Relaxed structures: amorphous Zr50La38Si12 oxide

A learned potential made each cell by melting and quenching, and DFT then relaxed it at 0 K.

A cell of the glass, with its volume free (La14O65Si4Zr18), relaxed in r2SCAN+rVV10:
101
Lattice="11.3915 0 0 0 11.3915 0 0 0 11.3915" pbc="T T T"
Zr 2.494 1.664 0.415
O 3.986 5.537 0.425
O 6.019 8.252 0.401
O 7.992 1.006 0.58
Zr 5.911 6.271 0.559
Zr 4.518 9.708 0.627
O 4.298 2.738 0.832
O 7.995 5.8 0.777
Zr 9.565 7.029 0.807
Zr 5.867 1.295 0.858
O 3.02 8.339 0.944
O 11.283 5.972 0.991
O 0.407 0.921 1.062
O 3.818 0.183 1.189
O 9.35 3.544 1.502
O 9.232 8.845 1.559
O 6.306 10.64 1.629
La 11.161 10.109 2.298
O 6.174 5.241 2.48
O 2.326 2.118 2.566
La 3.79 4.203 2.559
O 0.864 7.754 2.631
La 11.361 2.709 2.66
Zr 8.214 4.808 2.775
O 4.434 9.5 2.831
O 9.463 6.496 2.9
O 5.609 1.679 2.995
Zr 2.814 8.232 3.044
Zr 0.064 6.045 3.379
O 3.834 6.544 3.401
O 1.78 10.127 3.402
O 10.536 0.761 3.486
O 1.473 4.603 3.521
Zr 6.303 9.955 3.534
O 7.67 0.291 3.712
La 3.356 0.356 3.789
O 7.838 2.983 3.882
Si 6.849 1.716 4.045
O 10.158 4.282 4.076
O 6.869 8.283 4.42
O 10.218 9.747 4.596
O 7.893 5.473 4.734
Zr 9.312 0.181 4.917
O 4.634 4.052 4.944
La 5.658 6.165 4.867
O 5.287 10.44 5.135
O 11.382 6.915 5.181
O 2.66 8.363 5.188
La 9.017 7.633 5.378
O 1.566 0.369 5.637
O 6.474 1.568 5.602
Zr 9.047 3.968 5.799
La 0.771 9.571 5.883
O 3.651 1.753 6.046
La 2.342 3.94 5.968
O 9.333 1.792 6.197
O 8.037 10.369 6.153
Si 3.065 7.641 6.594
Zr 6.254 9.216 6.581
Zr 5.435 3.035 6.653
O 2.303 6.193 6.654
O 4.68 7.675 6.656
O 0.106 4.226 6.773
Si 2.41 1.027 6.858
O 7.228 4.008 6.925
O 9.477 5.646 6.897
O 7.37 7.606 7.09
Zr 0.151 6.184 7.234
O 10.484 8.003 7.467
O 1.645 2.204 7.631
O 4.082 4.076 7.704
O 2.28 8.505 7.728
La 7.84 0.701 7.846
O 2.983 11.234 7.827
O 0.19 10.376 8.119
O 6.033 10.453 8.06
O 5.771 1.819 8.338
La 7.993 5.899 8.747
Zr 4.66 0.206 9.089
O 0.649 5.696 9.134
Zr 10.277 9.115 9.139
O 8.725 10.375 9.095
La 0.232 3.338 9.162
Zr 1.868 9.921 9.217
O 9.183 3.941 9.592
La 4.55 3.798 10.017
O 3.649 1.602 10.066
O 6.111 5.67 10.075
O 3.693 9.933 10.097
O 0.735 8.553 10.156
O 1.303 0.344 10.266
O 9.188 7.683 10.258
O 10.278 1.632 10.352
O 5.833 11.274 10.715
Si 11.222 0.468 10.981
O 6.609 2.965 11.13
O 1.696 3.407 11.1
O 10.471 10.447 11.139
Zr 8.616 2.818 11.2
La 1.733 6.539 11.157
La 7.946 10.082 11.35

A cell of the glass, with its volume free (La14O65Si4Zr18), relaxed in r2SCAN+rVV10:
101
Lattice="11.1544 0 0 0 11.1544 0 0 0 11.1544" pbc="T T T"
O 2.561 2.047 0.028
La 5.59 6.027 0.02
La 5.541 2.172 0.29
Zr 0.107 1.933 0.506
O 4.279 4.143 0.527
Zr 2.234 4.157 0.502
O 3.621 8.334 0.472
O 6.479 8.545 0.459
O 0.086 8.517 0.579
Zr 1.822 7.396 0.709
O 4.405 0.077 0.821
O 0.908 0.011 0.947
La 8.814 7.945 1.217
La 8.76 4.332 1.47
Zr 8.288 0.566 1.608
O 7.105 6.086 1.738
Zr 5.064 9.496 1.766
Zr 2.829 0.838 1.921
O 1.97 5.579 1.944
O 7.115 2.186 2.091
O 10.176 6.264 2.051
O 9.362 10.129 2.123
O 10.01 2.043 2.235
O 1.49 2.765 2.17
O 6.638 10.528 2.635
O 5.052 7.732 2.823
O 1.501 8.013 2.761
O 3.995 1.965 3.089
O 3.619 10.213 3.166
La 0.151 9.98 3.299
Zr 0.494 6.225 3.397
O 1.462 0.685 3.54
O 5.063 4.813 3.494
O 8.03 7.792 3.627
O 8.019 4.571 3.719
Zr 6.408 6.267 3.719
Zr 0.107 2.324 3.887
La 2.969 4.157 3.987
O 0.033 4.36 4.008
O 10.161 0.658 4.496
La 6.374 3.007 4.493
La 3.331 8.103 4.538
O 2.129 6.179 4.74
O 10.417 7.139 4.801
La 6.756 9.94 4.796
Si 9.028 7.966 4.874
O 9.326 9.53 5.102
La 3.133 0.801 5.2
O 5.596 7.847 5.316
O 7.698 0.935 5.545
O 1.69 9.728 5.537
O 1.193 2.326 5.704
O 9.693 2.747 5.734
O 4.097 3.019 5.73
O 6.649 5.222 5.663
Si 9.281 1.146 5.763
La 9.205 5.063 5.804
O 5.201 0.008 6.105
O 8.301 7.477 6.234
Si 1.911 9.841 7.143
O 9.903 0.632 7.193
O 6.288 2.806 7.205
O 11.14 4.645 7.236
O 3.587 5.596 7.273
La 6.026 6.731 7.29
O 2.463 0.209 7.433
Zr 0.134 2.736 7.469
O 3.028 8.691 7.549
La 9.587 9.236 7.542
Zr 4.217 3.743 7.613
Zr 5.951 0.805 7.801
O 0.62 9.63 8.073
O 8.252 5.487 8.166
La 1.512 6.173 8.227
O 7.591 10.655 8.154
O 2.143 3.198 8.263
O 9.302 2.839 8.502
O 10.374 7.098 8.515
O 4.421 1.927 8.841
O 5.599 4.8 8.807
Zr 7.378 3.696 8.863
O 7.976 7.961 8.989
Si 8.966 6.611 9.143
O 5.141 10.447 9.138
Zr 2.496 1.342 9.244
Zr 8.981 0.91 9.275
O 7.062 1.724 9.416
O 5.285 7.827 9.371
O 0.356 1.316 9.46
Zr 3.629 8.98 9.563
Zr 6.784 9.463 9.825
O 9.776 10.182 9.773
O 1.73 8.168 9.881
O 2.485 10.622 9.997
Zr 0.54 9.906 10.33
O 2.264 5.799 10.476
O 8.899 6.185 10.678
O 7.095 4.006 10.844
O 9.306 1.601 11.142
O 0.272 3.804 11.098
O 7.471 10.964 11.055

A cell of the glass, with its volume free (La14O67Si5Zr18), relaxed in r2SCAN+rVV10:
104
Lattice="11.2677 0 0 0 11.2677 0 0 0 11.2677" pbc="T T T"
La 6.272 2.456 0.093
O 10.691 5.195 0.102
Zr 0.389 9.924 0.103
Zr 3.466 7.607 0.246
O 2.277 5.674 0.319
O 6.663 10.206 0.402
O 3.953 3.345 0.526
O 10.929 7.944 0.588
O 8.365 1.353 0.87
La 10.288 2.815 0.89
O 7.834 7.561 1.098
La 2.775 1.281 1.235
O 6.64 4.468 1.237
O 4.956 6.67 1.253
O 9.95 10.282 1.343
Zr 0.555 6.157 1.479
O 1.562 10.28 1.87
O 2.225 7.502 2.008
Zr 7.613 0.029 2.05
Zr 9.476 8.387 2.093
O 4.555 8.999 2.231
O 5.982 1.079 2.394
O 0.718 1.856 2.399
La 3.809 4.859 2.358
Zr 6.228 7.777 2.523
O 10.181 6.562 2.615
O 8.874 4.016 2.671
Si 7.33 4.498 2.693
O 1.116 4.725 2.903
O 7.623 9.294 2.926
Zr 2.816 9.115 3.142
O 3.266 2.77 3.374
O 7.035 5.986 3.356
La 11.009 11.244 3.53
O 8.795 0.494 3.657
O 6.476 3.593 3.768
O 10.185 9.023 3.875
O 3.442 11.121 3.924
Zr 1.329 2.945 4.106
La 5.089 1.564 4.529
La 10.409 5.397 4.526
O 4.377 5.582 4.482
O 10.634 2.959 4.6
O 1.402 9.866 4.701
O 0.932 7.056 4.816
O 6.127 7.915 4.769
O 3.655 8.453 4.939
O 1.526 1.165 5.136
La 8.451 2.453 5.087
Si 2.41 11.08 5.222
La 8.098 9.622 5.284
Zr 6.176 5.209 5.408
O 7.023 0.594 5.531
O 8.377 4.943 5.62
Zr 0.055 8.56 5.771
Si 5.034 8.573 5.84
O 1.427 4.205 5.949
La 2.767 6.353 6.069
O 9.499 7.669 6.063
O 10.373 10.435 6.131
O 6.243 3.323 6.224
O 5.838 9.842 6.41
O 3.114 10.69 6.569
O 6.753 6.45 7.007
O 4.894 1.262 7.108
O 4.563 4.984 7.096
O 10.8 5.567 7.138
O 4.452 7.798 7.218
Zr 8.73 6.223 7.326
O 8.817 1.373 7.356
Si 0.64 4.392 7.39
Zr 6.646 0.322 7.534
O 1.208 8.231 7.46
Zr 5.048 3.083 7.901
O 8.268 10.145 7.862
O 11.19 3.087 8.012
Zr 10.178 11.12 8.026
O 0.934 0.164 8.079
O 8.474 4.628 8.516
O 1.655 5.077 8.493
Zr 5.292 6.349 8.584
La 2.765 9.823 8.56
O 3.058 2.729 8.776
O 6.771 2.101 8.865
Zr 8.889 2.75 8.877
O 9.342 7.152 9.112
O 5.989 10.514 9.223
Zr 1.165 1.801 9.268
La 0.354 6.988 9.383
O 5.168 4.38 9.579
O 10.325 1.465 9.711
O 3.619 6.59 9.706
O 6.701 7.112 9.714
O 10.409 9.832 9.661
La 8.041 9.07 9.911
Zr 3.055 4.304 10.209
O 1.738 8.592 10.476
O 1.571 0.218 10.636
O 8.479 3.388 10.74
O 4.286 9.277 10.65
Si 5.356 10.498 10.73
O 1.428 2.966 10.921
La 8.252 5.674 10.889
O 4.625 0.621 11.072

A cell of the glass, with its volume free (La14O65Si4Zr18), relaxed in r2SCAN+rVV10:
101
Lattice="11.2993 0 0 0 11.2993 0 0 0 11.2993" pbc="T T T"
O 4.636 5.571 0.108
O 0.958 4.792 0.318
O 1.809 2.154 0.529
O 2.55 6.98 0.649
O 7.27 11.199 0.865
O 5.6 9.138 0.95
Zr 1.164 0.338 1.083
La 8.306 1.936 1.127
O 9.098 5.65 1.056
O 2.756 10.199 1.054
Si 3.675 5.965 1.337
O 10.642 8.833 1.433
O 10.483 0.697 1.487
O 6.978 6.849 1.808
Zr 9.082 7.607 1.83
La 4.91 11.253 1.768
O 3.126 4.537 1.888
O 5.357 2.343 2.007
O 10.483 3.647 1.991
Zr 1.258 3.561 2.067
O 4.172 6.881 2.607
O 7.542 3.728 2.661
Zr 5.933 8.133 2.824
La 2.172 8.623 2.754
O 1.958 1.807 3.038
Si 6.025 3.3 3.11
Zr 9.225 4.847 3.142
O 1.02 10.628 3.096
O 10.393 6.578 3.181
O 8.148 8.801 3.177
La 9.888 10.563 3.158
O 4.287 9.495 3.414
O 8.489 1.201 3.642
O 5.288 4.575 3.72
O 1.262 4.732 3.776
O 6.175 11.162 4.094
O 7.956 6.162 4.262
O 6.31 2.452 4.513
Zr 1.667 0.653 4.647
Si 7.159 1.042 4.582
La 3.344 5.331 4.667
O 6.13 8.241 4.837
O 9.937 4.349 4.938
O 1.808 7.38 4.86
Zr 0.192 6.099 4.972
O 11.124 0.02 5.329
Zr 8.209 7.946 5.397
O 9.421 9.591 5.449
Zr 4.952 10.016 5.466
O 2.987 10.704 5.472
O 1.056 2.258 5.732
La 6.798 4.805 5.722
La 9.837 2.232 6
O 10.06 7.073 6.001
O 7.709 0.937 6.077
O 4.906 6.016 6.497
Si 10.431 10.339 6.468
O 3.369 3.923 6.558
O 0.833 5.264 6.735
O 7.64 6.666 6.937
O 4.449 8.648 6.851
O 5.376 0.128 6.993
O 7.192 9.19 7.026
O 8.188 3.701 7.18
La 2.194 8.488 7.328
O 9.651 0.122 7.393
Zr 1.615 3.197 7.435
O 0.069 9.472 7.428
La 9.818 5.41 7.711
Zr 5.937 7.54 7.717
Zr 7.418 11.108 7.851
O 10.925 2.991 8.007
Zr 4.231 4.869 8.15
O 2.489 1.617 8.28
Zr 4.187 0.578 8.691
O 6.143 5.363 8.675
O 3.217 10.15 8.747
O 5.101 2.937 8.798
O 3.506 6.728 8.825
O 7.937 1.517 8.957
Zr 7.177 3.348 9.081
O 2.486 4.325 9.212
O 6.067 10.706 9.369
La 10.441 1.076 9.45
O 8.777 10.291 9.593
O 8.659 4.872 9.699
O 11.051 6.061 9.729
O 6.074 8.046 9.686
O 1.508 8.058 9.669
Zr 1.763 6.062 10.116
La 10.672 8.876 10.249
La 3.742 8.865 10.515
O 0.475 10.878 10.632
O 4.307 0.806 10.762
O 9.792 2.722 10.823
Zr 7.184 9.73 10.757
La 6.945 6.055 10.943
O 6.73 3.432 11.041
Zr 10.266 4.61 11.12
La 4.17 3.034 11.165
O 8.493 8.119 11.197

A cell of the glass, with its volume free (La12O64Si5Zr18), relaxed in r2SCAN+rVV10:
99
Lattice="11.1957 0 0 0 11.1957 0 0 0 11.1957" pbc="T T T"
O 0.271 8.544 0.171
O 8.766 8.998 0.194
O 7.273 1.213 0.396
La 2.755 10.227 0.387
La 1.913 6.499 0.56
O 8.985 6.47 0.589
La 9.513 0.307 0.763
Zr 5.435 1.812 0.906
O 8.008 4.009 1.059
O 4.27 6.382 1.206
Zr 9.959 4.842 1.286
O 0.971 0.562 1.408
O 5.45 3.799 1.602
Zr 9.923 8.033 1.659
O 10.35 2.798 1.786
O 2.156 3.966 1.832
Zr 5.734 7.849 1.767
O 4.809 9.676 1.803
O 0.036 6.298 1.921
Si 6.881 4.326 2.167
O 2.26 8.567 2.156
Zr 1.126 2.37 2.357
O 10.121 9.87 2.487
O 7.738 8.227 2.592
O 4.613 1.251 2.689
O 6.676 5.867 2.662
O 9.146 0.84 3.249
La 3.869 4.9 3.22
O 9.345 4.965 3.344
O 7.177 3.416 3.5
Si 3.096 8.12 3.504
Zr 9.237 2.779 3.585
O 4.688 7.665 3.611
O 6.786 10.624 3.603
Zr 4.901 10.788 3.657
O 9.956 7.503 3.769
O 1.822 1.34 3.966
O 2.323 6.764 3.984
Zr 8.151 6.753 4.048
Zr 8.655 10.052 4
La 0.887 10.395 3.991
O 11.174 3.12 4.183
O 3.099 9.537 4.341
La 0.335 5.629 4.57
O 2.361 3.983 4.781
O 4.968 4.803 5.288
O 7.794 8.443 5.273
O 10.32 9.8 5.277
O 5.981 1.875 5.634
O 8.706 2.897 5.618
Zr 6.581 3.703 5.578
Zr 1.38 2.394 5.715
O 7.542 5.694 5.713
O 8.424 0.21 5.824
O 5.042 10.659 5.818
O 1.62 0.172 6.282
Si 9.095 1.566 6.482
O 10.694 1.607 6.621
O 9.96 6.396 6.734
La 5.67 8.204 6.665
O 0.822 4.27 6.788
La 3.294 4.811 6.91
O 1.699 6.789 6.934
Zr 6.521 0.457 6.97
O 2.959 2.283 7.105
La 9.189 8.967 7.112
Zr 3.413 11.188 7.098
O 3.675 9.245 7.511
O 6.923 3.948 7.59
O 6.989 9.808 7.621
Zr 8.242 5.496 7.663
O 8.261 1.497 7.887
Zr 0.26 5.784 7.973
O 7.575 7.341 8.096
O 5.039 1.021 8.224
O 4.396 6.685 8.157
La 0.415 0.533 8.539
Zr 2.671 7.852 8.558
O 10.024 4.259 8.732
O 0.946 9.146 8.782
O 2.623 0.259 9.002
O 3.523 4.179 9.155
O 10.019 7.672 9.213
Zr 3.638 2.184 9.319
O 1.162 2.666 9.328
O 1.466 6.349 9.49
O 7.572 5.385 9.706
O 10.172 10.341 9.735
La 7.724 2.886 9.766
Si 10.976 3.345 9.819
Si 10.933 8.884 9.861
O 10.014 2.082 10.233
La 5.115 5.48 10.221
O 5.459 2.942 10.293
Zr 8.059 7.451 10.263
O 3.134 8.248 10.47
O 0.048 4.45 10.977
O 6.228 7.58 11.009
O 3.784 1.172 11.166

A cell of the glass, with its volume free (La14O65Si4Zr18), relaxed in r2SCAN+rVV10:
101
Lattice="11.1799 0 0 0 11.1799 0 0 0 11.1799" pbc="T T T"
Zr 2.023 4.709 0.193
O 8.603 3.756 0.267
La 5.356 5.424 0.257
Zr 10.715 0.216 0.514
O 3.168 0.396 0.505
O 3.21 6.668 0.665
O 5.844 1.311 0.89
La 0.247 7.694 0.91
Zr 10.475 3.161 0.954
Zr 4.108 2.251 1.218
O 0.291 4.978 1.321
O 0.707 1.603 1.395
O 9.127 1.109 1.603
O 6.554 7.043 1.626
O 7.536 9.784 1.672
O 0.121 9.936 1.763
La 5.377 10.293 1.795
O 5.496 3.716 1.914
O 2.88 4.064 2.036
O 9.468 7.752 2.119
O 3.289 8.954 2.131
Si 3.115 7.357 2.186
O 1.62 6.989 2.705
La 2.04 10.985 2.842
O 3.845 1.37 3.023
O 4.245 6.527 3.047
La 7.482 2.564 3.099
O 10.383 3.048 3.1
La 8.92 10.329 3.354
Zr 4.349 4.45 3.554
La 0.932 4.807 3.602
Zr 6.294 7.209 3.596
Si 9.611 7.297 3.674
O 6.555 0.65 3.859
O 9.904 5.745 3.871
O 5.412 8.971 3.91
O 0.625 0.902 4.33
Si 10.64 2.054 4.389
O 6.094 5.357 4.372
O 10.635 8.357 4.421
O 5.405 3 4.512
O 8.179 7.587 4.452
O 9.267 1.218 4.604
O 2.874 4.355 4.835
O 3.349 10.78 4.984
Zr 4.88 1.047 5.113
O 8.105 3.512 5.231
O 2.681 8.138 5.36
O 8.035 10.055 5.463
O 11.146 3.056 5.584
O 0.724 5.943 5.675
Zr 4.434 9.029 5.712
Zr 0.839 7.959 5.97
Zr 6.36 4.083 6.064
O 6.029 7.61 6.091
La 9.642 4.938 6.157
O 3.635 1.961 6.442
La 1.654 0.793 6.564
Zr 8.065 8.488 6.602
O 5.382 10.625 6.624
La 8.2 0.913 6.76
O 6.217 2.2 6.778
La 2.28 4.709 7.007
O 9.864 7.362 7.114
O 0.719 9.717 7.122
O 4.794 4.905 7.166
O 7.437 5.431 7.418
O 10.62 0.954 7.806
O 1.591 7.127 7.826
O 8.9 9.975 7.787
Zr 5.702 6.63 8.044
O 4.213 8.384 7.978
O 1.729 2.658 8.085
O 11.1 4.761 8.095
O 8.941 3.205 8.361
O 6.885 8.488 8.35
La 4.636 2.326 8.593
Zr 10.615 10.203 8.681
Zr 11.006 2.75 8.812
Zr 10.853 6.664 8.849
Zr 5.495 10.037 8.762
O 6.488 0.591 8.89
O 3.61 0.065 9.071
O 4.128 6.116 9.379
Zr 2.794 7.573 9.395
Zr 8.061 4.621 9.554
O 6.376 3.556 9.846
O 11.055 8.486 9.77
O 6.743 6.307 9.851
O 1.019 0.005 10.04
O 9.382 6.215 10.103
O 1.292 6.284 10.219
Si 2.609 10.849 10.322
O 10.115 1.846 10.464
O 0.684 3.532 10.521
O 2.672 9.232 10.492
O 9.319 10.456 10.463
La 7.741 1.376 10.696
O 3.591 3.458 10.744
O 5.789 9.51 10.672
La 7.833 8.328 11.045
